Relaxed structures: P213 CoSi(111) on Fm-3m UN2(111)

1 cell of CoSi(111) on 3 of UN2(111), with [10-1] along [1-21]; the film is strained by +3.9% and +3.9% in the plane and −2.3% along its normal. The learned potential PET-MAD placed the film on the substrate, for up to three pairs of terminations. DFT then relaxed up to 6 Å on each side of the interface, with the rest of the substrate held and the rest of the film rigid, and the same atoms of each slab alone.

The interface (20 Co, 48 N, 20 Si and 24 U atoms), relaxed in r2SCAN+rVV10:
112
Lattice="0 6.4325 0 -5.5707 -3.2163 0 0 0 50.4" pbc="T T F"
N -3.712 -2.142 7.239
N -5.569 1.074 7.239
N -1.855 1.074 7.239
U -3.714 2.143 8.002
U -0.001 2.143 8.002
U -1.857 5.359 8.002
N -3.713 -0.003 8.745
N -5.57 3.213 8.745
N -1.856 3.213 8.745
N -5.569 -1.075 10.271
N -3.712 2.142 10.271
N -1.855 5.358 10.271
U -3.716 -0.002 11.006
U -0.002 -0.002 11.006
U -1.859 3.215 11.006
N -1.857 1.07 11.759
N -3.714 4.286 11.759
N 0 4.286 11.759
N -3.714 0 13.238
N 0 0 13.238
N -1.857 3.216 13.238
U -3.714 -2.144 13.996
U -1.857 1.072 13.996
U 0 4.288 13.996
N -1.857 -1.072 14.754
N -3.714 2.144 14.754
N 0 2.144 14.754
N -3.714 -2.144 16.27
N -1.857 1.072 16.27
N 0 4.288 16.27
U -1.857 -1.072 17.028
U -3.714 2.144 17.028
U 0 2.144 17.028
N -3.714 0 17.786
N 0 0 17.786
N -1.857 3.216 17.786
N -1.857 -1.072 19.302
N -3.714 2.144 19.302
N 0 2.144 19.302
U -3.714 0 20.06
U 0 0 20.06
U -1.857 3.216 20.06
N -3.714 -2.144 20.818
N -1.857 1.072 20.818
N 0 4.288 20.818
N -3.714 0 22.335
N 0 0 22.335
N -1.857 3.216 22.335
U -3.714 -2.144 23.093
U -1.857 1.072 23.093
U 0 4.288 23.093
N -1.857 -1.072 23.851
N -3.714 2.144 23.851
N 0 2.144 23.851
N -3.714 -2.143 25.37
N -1.856 1.071 25.37
N -0.001 4.288 25.371
U -1.857 -1.072 26.118
U -3.714 2.144 26.119
U 0 2.144 26.115
N -5.569 -3.206 26.888
N -3.721 -0.004 26.887
N -1.85 3.21 26.887
N -3.716 2.144 28.394
N 0 2.146 28.444
N -1.856 5.36 28.391
U -5.569 -3.215 29.14
U -3.716 0.002 29.14
U -1.857 3.214 29.139
N -1.899 1.03 29.932
N -3.655 4.273 29.932
N -0.017 4.347 29.933
Co -1.888 0.675 31.723
Co -3.355 4.459 31.723
Co -0.329 4.512 31.723
Si -5.34 -2.816 32.418
Si -4.176 -0.001 32.418
Si -1.625 2.815 32.417
Co -3.714 2.144 33.139
Si -1.857 -1.073 33.265
Co -4.08 -1.783 34.142
Co -1.359 1.209 34.142
Co -0.129 3.79 34.142
Si -3.474 0.515 34.871
Si -5.243 2.751 34.871
Si -2.422 3.164 34.871
Co -1.856 5.36 35.561
Si -5.57 -1.073 35.76
Co -5.056 1.197 36.594
Co -2.222 1.453 36.594
Co -3.861 3.779 36.594
Si -3.384 -0.464 37.325
Si -0.563 -0.055 37.326
Si -1.62 3.733 37.326
Co -5.57 -1.073 38.024
Si -3.713 2.143 38.239
Co -1.996 0.561 39.035
Co -3.2 4.422 39.035
Co -0.371 4.666 39.035
Si -5.336 -2.703 39.772
Si -4.272 -0.053 39.772
Si -1.532 2.759 39.771
Co -3.713 2.144 40.518
Si -1.857 5.359 40.633
Co -4.175 -1.816 41.532
Co -1.347 1.307 41.53
Co -0.052 3.729 41.53
Si -3.426 0.426 42.235
Si -5.348 2.755 42.235
Si -2.373 3.252 42.239
Co -1.858 -1.072 42.739
Si -0.003 2.148 43.211

The strained slab of P213 CoSi(111) alone (20 Co and 20 Si atoms), relaxed in r2SCAN+rVV10:
40
Lattice="0 6.4325 0 -5.5707 -3.2163 0 0 0 25.6" pbc="T T F"
Co -1.929 0.453 7.113
Co -3.138 4.534 7.113
Co -0.497 4.663 7.113
Si -5.268 -2.731 7.51
Si -4.282 0.017 7.511
Si -1.584 2.714 7.51
Co -3.711 2.144 8.313
Si -1.855 5.361 8.677
Co -4.131 -1.821 9.403
Co -1.364 1.274 9.403
Co -0.069 3.763 9.403
Si -3.462 0.524 10.103
Si -5.239 2.738 10.103
Si -2.433 3.17 10.103
Co -1.854 5.36 10.87
Si -5.569 -1.072 11.025
Co -5.049 1.206 11.861
Co -2.23 1.454 11.861
Co -3.854 3.771 11.861
Si -3.383 -0.463 12.593
Si -0.562 -0.054 12.594
Si -1.619 3.733 12.594
Co -5.569 -1.072 13.292
Si -3.711 2.144 13.508
Co -1.994 0.561 14.303
Co -3.198 4.423 14.303
Co -0.37 4.667 14.303
Si -5.335 -2.703 15.041
Si -4.271 -0.052 15.04
Si -1.53 2.759 15.039
Co -3.712 2.144 15.786
Si -1.855 5.36 15.901
Co -4.173 -1.816 16.801
Co -1.345 1.308 16.798
Co -0.051 3.729 16.798
Si -3.424 0.426 17.504
Si -5.346 2.755 17.503
Si -2.371 3.252 17.508
Co -1.856 -1.072 18.007
Si -0.001 2.149 18.479

The interface (20 Co, 48 N, 20 Si and 24 U atoms), relaxed in r2SCAN+rVV10:
112
Lattice="0 6.4325 0 -5.5707 -3.2163 0 0 0 50.4" pbc="T T F"
N -3.712 -2.142 7.367
N -5.569 1.074 7.367
N -1.855 1.074 7.367
U -3.714 2.143 8.129
U -0.001 2.143 8.129
U -1.857 5.359 8.129
N -3.713 -0.003 8.873
N -5.57 3.213 8.873
N -1.856 3.213 8.873
N -5.569 -1.075 10.399
N -3.712 2.142 10.399
N -1.855 5.358 10.399
U -3.716 -0.002 11.134
U -0.002 -0.002 11.134
U -1.859 3.215 11.134
N -1.857 1.07 11.887
N -3.714 4.286 11.887
N 0 4.286 11.887
N -3.714 0 13.365
N 0 0 13.365
N -1.857 3.216 13.365
U -3.714 -2.144 14.123
U -1.857 1.072 14.123
U 0 4.288 14.123
N -1.857 -1.072 14.881
N -3.714 2.144 14.881
N 0 2.144 14.881
N -3.714 -2.144 16.398
N -1.857 1.072 16.398
N 0 4.288 16.398
U -1.857 -1.072 17.156
U -3.714 2.144 17.156
U 0 2.144 17.156
N -3.714 0 17.914
N 0 0 17.914
N -1.857 3.216 17.914
N -1.857 -1.072 19.43
N -3.714 2.144 19.43
N 0 2.144 19.43
U -3.714 0 20.188
U 0 0 20.188
U -1.857 3.216 20.188
N -3.714 -2.144 20.946
N -1.857 1.072 20.946
N 0 4.288 20.946
N -3.714 0 22.462
N 0 0 22.462
N -1.857 3.216 22.462
U -3.714 -2.144 23.22
U -1.857 1.072 23.22
U 0 4.288 23.22
N -1.857 -1.072 23.978
N -3.714 2.144 23.978
N 0 2.144 23.978
N -3.717 -2.143 25.546
N -1.855 1.073 25.485
N -0.001 4.292 25.492
U -5.566 -1.077 26.237
U -1.852 -1.059 26.25
U -3.723 2.145 26.238
N -0.05 -0.022 27.044
N -3.714 0.071 27.039
N -1.813 3.176 27.031
N -5.474 -1.126 28.565
N -3.742 2.255 28.591
N -1.899 5.333 28.556
U -1.813 3.181 29.217
U -0.027 -0.008 29.291
U -3.737 0.064 29.269
N -1.847 1.124 30.018
N -5.568 1.016 30.093
N -3.615 -2.018 30.363
Si -2.376 5.014 31.464
Co -1.905 0.824 31.862
Co -0.573 3.655 31.898
Co -4.561 -2.17 32.06
Si -3.96 0.181 32.727
Si -2.841 2.84 32.739
Si -0.173 5.728 32.719
Si -0.486 1.89 33.544
Co -2.325 5.056 33.608
Co -5.508 0.91 34.422
Co -2.673 1.159 34.407
Co -4.311 3.467 34.478
Si -3.87 -0.742 35.211
Si -0.994 -0.338 35.216
Si -2.082 3.406 35.215
Co -0.461 1.854 35.839
Si -4.171 1.836 36.081
Co -2.458 0.262 36.915
Co -3.66 4.126 36.915
Co -0.836 4.37 36.915
Si -4.738 -0.35 37.655
Si -0.225 0.221 37.655
Si -1.988 2.457 37.654
Co -4.175 1.848 38.334
Si -2.317 5.064 38.572
Co -4.548 -2.054 39.352
Co -1.797 0.907 39.351
Co -0.607 3.476 39.352
Si -3.948 0.238 40.128
Si -2.893 2.851 40.127
Si -0.114 5.675 40.127
Co -2.317 5.064 40.822
Si -0.462 1.847 40.976
Co -5.555 0.961 41.808
Co -2.718 1.097 41.808
Co -4.255 3.486 41.807
Si -2.076 3.306 42.548
Si -3.965 -0.697 42.551
Si -0.917 -0.279 42.553
Co -0.461 1.848 43.091

The strained slab of P213 CoSi(111) alone (20 Co and 20 Si atoms), relaxed in r2SCAN+rVV10:
40
Lattice="0 6.4325 0 -5.5707 -3.2163 0 0 0 25.6" pbc="T T F"
Si -2.32 5.08 6.879
Co -4.523 -2.027 7.706
Co -1.802 0.894 7.708
Co -0.632 3.511 7.709
Si -3.932 0.222 8.205
Si -2.875 2.897 8.205
Si -0.149 5.692 8.206
Co -2.317 5.082 9.132
Si -0.461 1.864 9.247
Co -5.532 0.961 10.052
Co -2.715 1.142 10.052
Co -4.28 3.491 10.051
Si -3.867 -0.733 10.787
Si -1.008 -0.319 10.786
Si -2.08 3.43 10.786
Co -0.461 1.865 11.478
Si -4.176 1.865 11.678
Co -2.459 0.279 12.516
Co -3.661 4.143 12.516
Co -0.836 4.387 12.516
Si -4.739 -0.333 13.256
Si -0.225 0.237 13.256
Si -1.989 2.474 13.255
Co -4.176 1.864 13.935
Si -2.318 5.081 14.173
Co -4.549 -2.038 14.953
Co -1.798 0.924 14.953
Co -0.607 3.493 14.953
Si -3.949 0.255 15.729
Si -2.893 2.868 15.729
Si -0.115 5.691 15.728
Co -2.317 5.081 16.424
Si -0.463 1.864 16.578
Co -5.556 0.978 17.41
Co -2.718 1.114 17.409
Co -4.255 3.503 17.409
Si -2.076 3.322 18.15
Si -3.965 -0.68 18.152
Si -0.917 -0.262 18.154
Co -0.462 1.864 18.692
